Relaxed structures: In0.0625Ga0.9375As/In0.375Al0.5Ga0.125As on In0.25Al0.75As(001)

Each layer is strained to the substrate's lattice, and an alloy is one quasirandom cell.

A superlattice of the two layers (Al12As48Ga25In11), relaxed in r2SCAN:
96
Lattice="8.1614 0 0 0 8.1614 0 0 0 34.3851" pbc="T T T"
Ga 4.125 0 0.688
Ga 4.119 4.081 0.712
Ga 8.122 4.079 0.672
In 8.131 8.159 0.653
As 2.032 4.078 2.049
As 2.129 0 2.111
As 6.13 4.08 2.13
As 6.043 8.16 2.192
Ga 2.055 2.051 3.477
Ga 6.112 2.051 3.529
Ga 2.055 6.108 3.476
Ga 6.112 6.108 3.53
As 0.014 2.038 4.88
As 4.071 2.05 4.898
As 0.014 6.122 4.879
As 4.07 6.11 4.898
Ga 0.008 -0.001 6.275
Ga 4.075 -0.001 6.278
Ga 0.008 4.08 6.271
Ga 4.076 4.08 6.272
As 6.11 4.08 7.644
As 2.054 4.08 7.653
As 2.04 8.161 7.674
As 6.124 8.16 7.665
Ga 2.055 2.052 9.046
Ga 6.109 2.052 9.045
Ga 2.055 6.107 9.045
Ga 6.109 6.108 9.045
As 0.005 2.126 10.394
As 0.004 6.034 10.393
As 4.079 2.031 10.459
As 4.079 6.129 10.459
Ga 4.076 4.08 11.834
In 0.01 -0.001 11.885
Ga 4.076 -0.001 11.878
Ga 0.007 4.08 11.862
As 6.103 4.08 13.224
As 6.027 0 13.344
As 2.062 4.08 13.259
As 2.139 8.161 13.38
Ga 2.08 2.074 14.71
Ga 6.086 2.074 14.659
Ga 2.081 6.087 14.712
Ga 6.086 6.086 14.659
As 8.137 2.127 16.011
As 8.136 6.033 16.012
As 4.111 2.062 16.129
As 4.113 6.102 16.131
Al 4.124 0.003 17.499
In 8.104 0 17.525
Al 4.118 4.08 17.526
Al 8.112 4.079 17.483
As 2.025 4.082 18.777
As 2.149 0 18.892
As 6.122 4.088 18.977
As 5.996 0 19.09
In 2.071 2.079 20.425
Ga 6.083 2.077 20.44
In 2.074 6.084 20.43
Al 6.086 6.092 20.445
As 8.068 2.043 21.859
As 8.067 6.123 21.859
As 4.168 2.15 21.972
As 4.176 6.009 21.974
In 4.106 0.001 23.458
In 8.131 0.003 23.463
Al 4.108 4.08 23.465
In 8.131 4.082 23.468
As 2.146 4.086 24.944
As 6.007 4.082 24.988
As 2.039 8.161 25.053
As 6.119 8.16 25.098
Ga 2.076 2.072 26.392
Al 6.092 2.07 26.387
Al 2.072 6.093 26.395
Al 6.09 6.091 26.393
As 8.147 2.152 27.72
As 8.148 6.005 27.717
As 4.101 2.035 27.83
As 4.095 6.129 27.828
Al 4.112 0.002 29.238
Al 4.105 4.081 29.199
Al 8.123 4.079 29.222
In 8.115 8.161 29.204
As 2.047 4.082 30.496
As 2.127 8.16 30.62
As 6.092 4.085 30.671
As 6.023 0 30.794
In 2.076 2.084 32.146
Ga 6.081 2.081 32.144
Al 6.084 6.085 32.144
In 2.079 6.078 32.152
As 8.064 2.141 33.571
As 8.062 6.015 33.569
As 4.175 2.057 33.697
As 4.184 6.105 33.697
